Relaxed point defects in HfNb3C3 (I4132)

Each is one defect in a periodic cell, named by the atoms that it adds and removes. Nearby atoms may have rearranged, and its site needn't be the most stable one. Unless it was free, the lattice is the bulk crystal's, which may come from another functional.

One C vacancy (C23Hf8Nb24), relaxed in r2SCAN:
55
Lattice="0 0 -8.9968 0 8.9968 0 8.9968 0 0" pbc="T T T"
Nb 7.88 5.677 -7.957
Nb 7.825 1.073 -7.882
C 5.623 1.156 -7.904
C 3.356 3.333 -7.918
Nb 1.151 3.424 -7.855
Hf 3.362 5.61 -7.884
C 5.659 5.59 -7.868
Nb 1.12 7.794 -7.918
C 3.341 7.907 -7.873
Hf 5.625 7.877 -7.872
Nb 3.421 1.135 -7.821
Nb 5.555 3.366 -7.824
C 1.085 5.609 -7.843
C 7.91 7.875 -7.837
C 7.905 1.125 -5.658
C 1.097 3.377 -5.67
Nb 5.553 5.62 -5.698
Nb 3.44 7.871 -5.696
C 3.336 1.089 -5.626
Hf 5.621 1.125 -5.628
Nb 7.856 3.308 -5.554
Hf 3.383 3.371 -5.636
C 5.66 3.408 -5.632
Nb 1.192 5.562 -5.629
C 3.374 5.655 -5.592
C 5.623 7.835 -5.586
Nb 7.806 7.945 -5.622
Nb 1.129 1.17 -5.544
C 1.164 1.096 -3.359
Hf 7.884 1.137 -3.361
Nb 3.366 1.21 -3.428
Nb 5.635 3.308 -3.436
Hf 1.119 3.378 -3.411
C 7.843 3.411 -3.38
Nb 3.305 5.545 -3.364
C 1.125 5.664 -3.414
C 7.872 7.841 -3.406
Nb 5.693 7.947 -3.371
C 5.587 1.12 -3.341
C 3.406 3.374 -3.334
Nb 7.941 5.613 -3.296
Nb 1.057 7.878 -3.313
Nb 1.098 1.107 -1.175
Nb 7.808 3.382 -1.19
C 3.403 5.629 -1.162
C 5.586 7.881 -1.159
Nb 5.691 1.077 -1.117
C 7.89 1.17 -1.084
Nb 3.438 3.439 -1.133
C 7.84 5.583 -1.125
Hf 1.131 5.66 -1.129
Nb 5.611 5.685 -1.059
Nb 3.39 7.803 -1.059
C 1.152 7.919 -1.128
Hf 7.863 7.885 -1.122
